Relaxed structures: amorphous La56Nb36Hf8 oxide

A learned potential made each cell by melting and quenching, and DFT then relaxed it at 0 K.

A cell of the glass, with its volume free (Hf3La20Nb12O66), relaxed in r2SCAN+rVV10:
101
Lattice="11.4505 0 0 0 11.4505 0 0 0 11.4505" pbc="T T T"
O 5.326 3.836 0.1
La 6.462 9.617 0.218
O 1.588 0.006 0.27
O 1.389 5.051 0.385
O 3.514 2.205 0.625
O 10.07 10.98 0.612
O 9.798 2.326 0.667
Hf 0.005 3.543 0.686
O 9.967 5.059 0.68
O 10.764 7.571 0.949
La 7.919 3.745 1.021
O 6.79 5.853 1.058
La 2.537 6.818 1.19
O 4.638 8.452 1.411
Nb 2.289 0.903 1.657
O 1.066 2.348 1.903
Nb 4.5 3.523 1.899
O 2.062 9.137 1.867
O 7.803 8.672 2.021
O 3.947 11.246 1.962
O 7.03 11.276 2.013
O 4.025 5.252 2.318
Nb 10.51 6.115 2.415
O 6.167 3.118 2.746
O 11.353 4.443 2.748
La 6.112 6.999 2.831
Nb 3.71 9.437 2.798
O 0.896 6.82 2.981
La 11.369 9.342 3.037
O 3.545 2.41 3.145
O 8.832 5.322 3.178
O 1.515 0.176 3.345
Nb 7.765 10.05 3.285
O 5.705 9.684 3.499
O 9.996 7.607 3.587
La 5.326 0.782 3.653
O 9.546 10.8 3.706
O 3.742 7.805 3.818
O 9.734 2.33 4.197
La 0.696 2.758 4.329
O 7.412 0.375 4.707
La 7.691 3.881 4.687
O 3.655 10.503 4.657
O 6.738 6.343 4.878
O 7.684 9.052 4.923
O 1.107 9.161 4.92
Nb 9.436 0.735 5.147
La 1.924 6.802 5.051
Hf 1.833 11.049 5.382
O 11.252 0.444 5.549
O 1.8 4.446 5.609
La 8.984 7.113 5.578
La 5.423 8.991 5.848
O 11.073 5.907 5.942
O 5.313 1.446 5.957
O 2.142 1.49 6.044
O 5.643 4.246 5.985
O 8.303 2.277 6.272
O 4.424 6.817 6.455
La 3.658 3.183 6.656
Nb 6.902 0.908 6.81
O 8.044 5.084 6.795
Nb 6.165 5.894 6.826
O 10.203 8.882 6.787
O 8.846 11.447 6.894
O 11.133 3.161 7.145
O 7.097 7.648 7.22
Nb 0.311 4.913 7.359
O 1.313 7.445 7.432
O 1.597 10.366 7.366
O 6.41 10.616 7.357
Nb 0.237 8.973 7.846
O 4.06 9.276 7.846
O 2.057 4.912 8.242
La 8.34 9.612 8.245
La 0.525 1.17 8.411
O 6.871 1.83 8.427
La 8.777 3.431 8.384
O 5.535 5.636 8.603
La 3.381 7.026 8.567
O 10.486 5.276 8.712
O 4.225 2.974 8.836
O 2.799 0.679 9.036
O 11.139 10.529 9.038
Nb 3.267 10.341 9.146
O 10.746 8.123 9.362
O 9.753 1.447 9.486
O 2.176 8.955 9.867
La 5.315 1.585 10.205
O 7.78 4.728 10.194
La 2.753 3.908 10.301
O 4.729 10.61 10.281
O 8.002 10.696 10.276
O 0.693 2.822 10.363
O 7.064 7.594 10.391
La 9.402 6.6 10.495
Hf 6.047 5.826 10.622
O 3.987 6.234 10.732
Nb 9.058 0.79 11.078
La 0.162 9.575 11.144
O 7.388 1.705 11.34

A cell of the glass, with its volume free (Hf3La19Nb13O67), relaxed in r2SCAN+rVV10:
102
Lattice="11.5237 0 0 0 11.5237 0 0 0 11.5237" pbc="T T T"
La 6 0.932 0.102
O 3.004 6.137 0.129
O 6.727 3.526 0.169
O 3.909 0.021 0.258
O 3.719 3.574 0.253
O 0.967 0.805 0.431
O 10.373 10.494 0.655
O 1.072 3.966 0.942
O 9.406 4.26 1.075
La 5.069 5.238 1.05
Nb 6.437 8.669 1.272
Nb 10.687 8.653 1.329
O 8.084 1.527 1.414
O 4.263 9.024 1.451
Nb 7.913 3.394 1.616
O 8.337 8.931 1.635
La 2.61 2.259 1.805
O 6.3 10.647 1.824
O 1.013 9.108 1.851
Hf 0.479 11.166 2.08
O 10.19 7.117 2.262
O 10.622 1.136 2.399
Nb 4.305 10.891 2.351
O 2.494 11.328 2.424
O 4.835 1.233 2.555
La 11.058 4.926 2.608
O 6.246 7.505 2.638
O 6.752 4.236 2.78
La 8.56 11.247 2.787
O 3.768 3.995 2.92
O 10.463 9.832 3.183
O 1.417 6.09 3.586
O 1.14 3.221 3.685
La 2.91 8.056 3.8
O 9.859 3.299 3.928
La 8.512 7.73 3.984
O 4.385 10.004 3.994
O 0.708 0.089 4.125
Hf 11.174 1.847 4.302
La 5.367 2.826 4.448
Nb 2.522 4.579 4.368
O 4.049 5.987 4.446
O 7.645 1.966 4.564
O 9.639 5.888 4.743
O 7.63 10.635 4.952
Hf 11.149 10.107 5.149
O 1.23 8.863 5.214
O 9.83 0.38 5.276
O 3.296 3.217 5.449
O 6.662 7.559 5.406
O 6.43 4.827 5.522
O 9.96 8.601 5.628
O 5.544 0.549 5.681
La 8.721 4.157 5.88
Nb 5.31 6.288 5.905
Nb 7.684 0.774 5.952
O 1.746 5.208 6.01
La -0.001 6.739 5.959
O 3.921 8.045 5.966
La 5.694 9.618 6.014
O 0.08 2.135 6.325
O 6.406 2.305 7.058
O 0.077 10.767 7.105
O 4.273 5.193 7.186
O 8.942 1.686 7.276
O 10.785 4.754 7.377
Nb 10.744 0.905 7.537
La 2.399 9.176 7.492
Nb 4.885 0.956 7.572
O 3.14 1.521 7.621
La 1.812 3.511 7.585
O 6.974 11.229 7.666
O 5.708 7.138 7.76
O 4.34 10.659 7.757
O 0.614 7.806 7.885
O 8.197 5.028 8.21
Nb 4.238 6.148 8.847
O 8.474 9.102 8.811
O 0.168 1.582 8.947
O 2.59 5.268 9.11
La 7.114 3.218 9.164
Nb 10.178 4.959 9.158
La 10.845 8.986 9.249
O 9.846 11.298 9.168
La 7.421 7.082 9.34
O 3.574 7.875 9.263
Nb 7.873 10.86 9.295
O 5.225 1.431 9.391
O 9.695 6.706 9.665
O 1.627 9.947 9.699
O 2.162 2.889 9.938
O 9.43 3.378 9.908
O 5.54 5.323 9.902
La 2.505 0.601 10.013
O 0.273 4.857 10.077
O 7.929 1.094 10.177
O 6.781 10.24 10.65
Nb 2.081 4.479 10.954
La 10.291 1.436 11.091
O 11.485 7.977 11.33
La 2.501 8.461 11.318
O 6.286 7.415 11.435

A cell of the glass, with its volume free (Hf2La19Nb13O65), relaxed in r2SCAN+rVV10:
99
Lattice="11.5707 0 0 0 11.5707 0 0 0 11.5707" pbc="T T T"
Nb 3.525 2.822 0.063
O 8.177 10.086 0.138
O 9.942 5.61 0.16
La 4.358 10.994 0.538
La 9.356 0.43 0.737
O 5.393 3.117 0.973
O 0.367 8.146 0.962
O 4.659 6.225 1.198
O 2.673 9.488 1.231
O 3.048 1.316 1.323
O 7.701 4.836 1.311
Nb 7.219 3.032 1.426
O 11.56 4.109 1.607
O 6.336 0.594 1.736
O 1.943 6.319 1.77
O 9.223 2.715 1.995
O 3.131 3.845 1.978
O 11.241 0.215 2.098
Hf 9.76 4.795 2.118
Nb 1.763 8.25 2.244
La 0.92 2.126 2.26
La 6.703 7.002 2.258
Nb 3.568 5.613 2.569
O 9.081 6.848 2.622
O 6.512 9.18 2.862
O 8.635 11.268 2.939
La 4.531 1.974 3.182
Nb 6.73 10.981 3.185
O 6.832 2.777 3.296
O 4.549 11.146 3.326
O 3.287 7.583 3.48
O 11.186 5.798 3.69
O 1.173 9.24 3.71
O 5.054 5.511 3.801
O 8.861 4.612 3.989
La 10.719 10.453 4.106
O 2.377 1.689 4.275
La 8.961 1.967 4.337
O 2.297 5.143 4.416
O 11.368 2.264 4.48
Nb 9.434 6.672 4.49
O 6.802 0.13 4.904
La 3.203 10.168 4.858
O 7.598 6.845 5.037
O 10.135 8.285 5.081
La 6.785 4.425 5.239
Nb 0.624 5.359 5.285
O 5.1 2.623 5.373
O 9.647 0.203 5.623
O 1.017 11.353 5.605
Nb 1.123 1.614 5.708
La 3.664 6.623 5.799
O 5.213 8.668 5.891
O 10.239 5.741 6.103
O 8.296 3.055 6.383
O 0.683 3.848 6.419
O 1.196 6.743 6.378
O 3.999 11.372 6.636
O 5.796 5.967 6.681
Nb 6.542 7.731 6.736
Nb 4.57 1.683 6.86
O 2.607 2.03 6.95
O 8.077 8.798 6.89
La 7.9 11.247 7.024
O 2.95 8.425 7.471
La 10.027 3.785 7.595
O 0.11 1.647 7.709
La 10.127 7.817 7.724
O 6.05 1.02 7.853
O 3.298 5.8 8.042
O 10.153 10.412 8.045
O 4.608 3.138 8.066
La 2.358 3.711 8.605
Nb 1.961 7.148 8.582
O 5.982 7.902 8.556
La 4.467 9.971 8.591
Nb 10.623 0.457 8.734
O 9.067 1.433 8.778
O 9.441 5.634 8.757
O 0.447 8.339 8.964
O 0.866 5.534 9.081
O 6.996 10.37 9.078
La 6.348 2.652 9.604
O 8.736 7.987 9.695
O 6.927 4.904 9.93
O 2.969 10.59 10.159
La 4.997 6.384 10.291
O 2.652 7.422 10.283
Nb 7.294 9.135 10.436
O 11.137 0.099 10.508
O 4.044 4.265 10.468
Hf 8.468 6.072 10.457
O 4.404 1.518 10.6
La 1.05 9.677 10.84
O 5.398 9.24 10.882
O 1.751 3.147 11.024
O 7.779 2.101 11.432
O 7.034 7.251 11.433
La 0.691 5.57 11.507

A cell of the glass, with its volume free (Hf3La20Nb12O66), relaxed in r2SCAN+rVV10:
101
Lattice="11.3809 0 0 0 11.3809 0 0 0 11.3809" pbc="T T T"
Nb 10.521 10.826 0.37
La 3.582 2.465 0.545
Nb 8.547 8.386 0.573
O 2.057 0.67 0.708
O 1.963 6.905 0.754
O 3.339 9.567 0.758
O 7.663 2.779 0.887
O 8.02 6.546 0.924
O 10.256 7.595 1.144
O 3.857 4.639 1.217
O 10.802 4.894 1.177
O 6.99 9.139 1.37
La 9.85 2.736 1.561
O 9.408 9.914 1.637
Nb 6.662 1.233 1.675
La 6.157 5.104 1.708
O 10.907 0.578 1.851
Nb 2.872 8.08 1.862
O 4.685 7.226 2.051
O 5.182 0.048 2.155
O 5.505 2.704 2.261
La 1.678 4.764 2.425
Nb 9.655 6.28 2.379
O 2.614 2.326 2.805
La 2.739 11.142 2.838
O 7.863 0.57 2.881
O 8.754 4.591 2.88
O 1.594 9.052 2.865
O 2.612 6.665 3.432
O 8.668 7.549 3.412
O 0.131 3.046 3.53
O 11.083 6.011 3.598
O 4.129 9.053 3.713
La 6.451 9.805 3.69
La 10.052 11.009 3.938
O 5.174 5.301 4.022
Nb 4.49 7.143 4.196
O 0.878 0.296 4.5
La 4.722 2.86 4.499
Nb 1.519 2.192 4.613
O 6.203 7.663 4.831
O 10.659 8.898 4.839
O 2.499 3.886 4.907
O 3.196 1.12 5.035
La 9.915 4.119 4.983
La 1.102 7.557 5.006
O 9.37 1.601 5.063
O 6.954 3.344 5.351
Hf 9.012 8.012 5.412
O 8.129 9.764 5.478
O 6.304 0.466 5.673
O 8.637 6.008 5.83
O 3.586 7.008 5.904
La 6.427 5.494 6.235
O 0.125 5.652 6.328
Hf 7.911 1.903 6.353
O 0.888 2.336 6.444
O 4.248 9.949 6.799
O 1.751 8.779 6.921
La 1.869 11.107 6.904
O 4.607 3.95 7.047
O 9.118 3.387 7.227
La 2.042 4.659 7.158
Nb 5.382 11.37 7.247
O 9.652 8.009 7.439
O 5.534 7.204 7.688
O 3.854 1.101 7.756
Hf 3.621 8.136 7.82
O 6.301 1.906 7.873
O 8.703 0.897 8.016
La 9.737 5.642 7.98
O 11.104 10.65 8.011
La 8.763 10.012 8.312
La 10.853 1.835 8.456
Nb 4.559 2.757 8.515
O 7.42 5.622 8.551
O 2.397 6.697 8.551
O 6.336 10.532 8.575
O 0.31 4.108 8.795
La 0.45 8.534 9.039
O 2.671 9.663 9.134
O 1.56 0.912 9.247
O 3.1 3.691 9.222
Nb 6.323 6.894 9.443
O 4.58 7.914 9.798
La 7.683 2.209 9.932
O 10.97 6.404 9.979
O 5.458 2.95 10.167
O 7.374 8.287 10.17
Nb 2.345 11.131 10.441
O 4.114 0.419 10.457
O 9.854 3.466 10.491
O 9.582 9.383 10.526
Nb 11.323 4.684 10.633
La 3.349 5.815 10.595
O 9.813 0.818 10.724
O 5.712 5.707 10.727
O 0.703 10.014 11.003
La 5.464 9.907 11.054
O 6.878 0.459 11.331
O 1.562 4.051 11.374

A cell of the glass, with its volume free (Hf3La19Nb13O67), relaxed in r2SCAN+rVV10:
102
Lattice="11.4914 0 0 0 11.4914 0 0 0 11.4914" pbc="T T T"
O 2.172 2.749 0.039
O 7.619 10.681 0.079
Nb 3.56 1.483 0.215
O 1.149 5.093 0.551
O 4.853 11.131 0.587
Nb 4.074 9.001 0.691
La 0.023 2.063 0.796
O 0.318 10.645 0.91
O 9.688 3.975 1.11
La 9.371 9.689 1.082
La 3.578 5.477 1.342
La 10.658 6.219 1.301
O 8.584 7.506 1.341
O 2.664 7.694 1.41
Nb 1.104 8.975 1.443
O 7.001 1.295 1.57
O 4.699 3.278 1.551
O 5.721 9.001 1.634
O 6.118 5.799 1.776
O 2.759 10.009 1.837
Nb 6.313 11.058 1.914
O 3.014 1.223 2.14
La 7.038 3.693 2.143
O 11.347 8.336 2.638
O 7.654 9.992 2.92
O 0.198 2.609 3.167
O 9.942 11.156 3.186
Hf 3.828 2.673 3.265
O 2.47 4.098 3.341
O 5.389 0.062 3.448
La 6.736 7.509 3.435
O 10.713 5.54 3.542
La 3.087 10.972 3.964
O 5.727 2.953 4.131
Nb 0.419 4.238 4.153
O 7.526 4.878 4.232
O 4.573 5.526 4.2
O 1.514 6.181 4.415
O 4.878 8.495 4.433
Nb 8.979 10.181 4.503
O 8.8 8.274 4.559
O 3.556 1.594 4.929
La 10.668 1.215 4.952
La 11.162 7.616 4.993
O 10.56 3.532 5.306
Nb 2.998 5.397 5.318
O 1.957 9.111 5.278
O 8.16 0.101 5.413
O 1.218 0.248 5.432
Nb 6.01 4.572 5.35
O 10.663 10.069 5.508
La 5.815 1.075 5.818
O 1.583 4.054 5.763
O 6.523 6.302 6.149
Hf 3.934 8.665 6.126
O 4.252 10.691 6.175
O 4.193 4.157 6.369
O 3.229 6.72 6.603
O 6.757 3.447 6.682
La 9.008 4.672 6.723
O 10.603 6.332 6.745
Nb 1.124 10.168 6.712
La 2.26 2.057 6.92
O 11.056 1.737 7.346
O 8.201 8.961 7.608
O 4.509 1.582 7.713
O 5.109 8.526 7.762
O 2.539 9.137 7.777
Hf 6.778 7.307 7.896
O 11.423 9.312 7.887
O 1.731 11.456 7.985
O 8.39 6.206 8.365
La 4.211 10.899 8.683
O 9.052 3.287 8.814
O 2.39 3.476 8.777
La 4.784 3.757 8.801
La 10.461 7.282 8.847
O 9.041 0.296 8.911
Nb 10.272 1.687 9.018
O 5.602 6.059 8.974
O 6.547 11.114 8.956
La 3.456 7.214 9.223
Nb 8.051 9.892 9.196
O 1.154 6.107 9.307
O 6.993 8.425 9.8
La 0.863 10.3 9.966
O 0.074 0.913 10.132
O 9.685 9.394 10.117
O 11.263 3.535 10.16
Nb 1.539 4.504 10.195
O 4.94 2.075 10.543
O 3.425 5.068 10.502
O 3.261 9.317 10.471
O 2.746 0.333 10.569
La 7.176 1.24 10.614
Nb 9.205 4.003 10.729
O 9.595 5.855 10.685
O 9.375 1.976 11.039
O 7.338 4.03 11.038
La 6.968 6.621 11.265
O 4.645 7.332 11.4
O 0.402 8.162 11.404

A cell of the glass, with its volume free (Hf3La20Nb12O66), relaxed in r2SCAN+rVV10:
101
Lattice="11.4021 0 0 0 11.4021 0 0 0 11.4021" pbc="T T T"
O 11.046 9.844 0.039
O 9.161 2.306 0.066
O 1.877 0.096 0.282
O 7.7 5.972 0.251
Nb 6.356 4.708 0.463
O 4.704 8.304 0.753
O 8.706 8.367 0.817
O 4.557 1.497 1.037
La 3.276 6.366 1.323
Hf 9.268 10.331 1.285
O 10.243 4.562 1.487
Nb 0.855 10.393 1.507
O 10.703 0.425 1.649
O 6.858 3.262 1.592
O 2.699 3.772 1.649
O 1.968 8.85 1.598
Nb 0.729 3.987 1.681
La 3.983 10.752 1.669
O 7.953 0.522 1.881
O 5.577 5.664 2.038
O 1.089 5.831 1.996
La 10.502 6.979 1.974
La 6.704 7.931 2.125
La 9.246 2.479 2.415
O 6.014 10.249 2.368
O 10.853 9.353 2.611
La 4.715 3.051 2.837
O 0.22 2.85 3.074
O 8.355 9.662 3.066
O 1.856 11.073 3.074
O 8.462 6.647 3.37
O 3.275 7.16 3.582
Nb 7.201 11.3 3.613
O 5.811 1.168 4.067
O 3.926 4.717 4.335
La 1.854 8.908 4.312
O 8.669 0.909 4.379
O 3.35 1.967 4.484
O 11.34 7.408 4.52
O 5.852 7.795 4.462
O 4.2 10.448 4.493
O 8.826 3.879 4.63
La 1.027 1.314 4.67
Nb 8.045 5.528 4.812
Nb 4.402 6.461 4.917
La 9.613 9.009 4.874
O 7.002 10.2 5.197
O 0.227 10.457 5.241
O 6.258 5.43 5.402
Nb 4.35 0.62 5.527
O 3.763 8.284 5.879
Nb 5.443 9.179 5.889
O 1.108 3.511 6.232
O 8.865 6.49 6.16
La 3.475 3.651 6.405
O 2.693 0.606 6.499
O 3.772 5.938 6.635
La 11.295 6.291 6.62
La 8.795 1.835 6.672
O 5.26 2.025 6.691
O 11.205 1.349 6.753
O 4.977 10.74 7.015
O 11.127 8.58 7.136
O 9.195 10.827 7.061
O 6.444 8.396 7.236
Hf 11.147 10.611 7.185
O 7.511 3.689 7.483
La 6.642 6.065 7.924
Nb 0.516 2.947 7.987
O 1.707 6.941 7.986
O 4.981 4.328 8.263
Nb 6.081 2.768 8.408
O 11.141 4.644 8.352
O 7.319 1.211 8.577
O 2.391 4.179 8.61
La 7.562 10.216 8.722
O 10.236 2.339 8.82
Nb 3.027 5.974 8.834
La 3.251 11.287 8.813
O 0.741 10.662 8.886
O 1.563 1.82 9.118
O 8.588 6.051 9.142
O 4.708 6.894 9.097
O 9.503 8.808 9.295
O 4.709 1.803 9.485
O 3.047 9.158 9.645
La 0.71 8.413 9.725
O 6.927 8.153 9.985
O 5.43 10.517 10.108
O 6.842 3.572 10.234
Hf 4.892 8.606 10.233
La 9.68 4.268 10.361
Nb 8.777 7.518 10.36
O 2.314 6.412 10.495
La 10.978 0.881 10.578
La 3.074 2.828 10.851
O 10.502 6.779 10.943
O 8.559 10.976 10.861
La 6.897 1.264 11.232
O 4.573 4.737 11.198
O 0.621 3.211 11.355
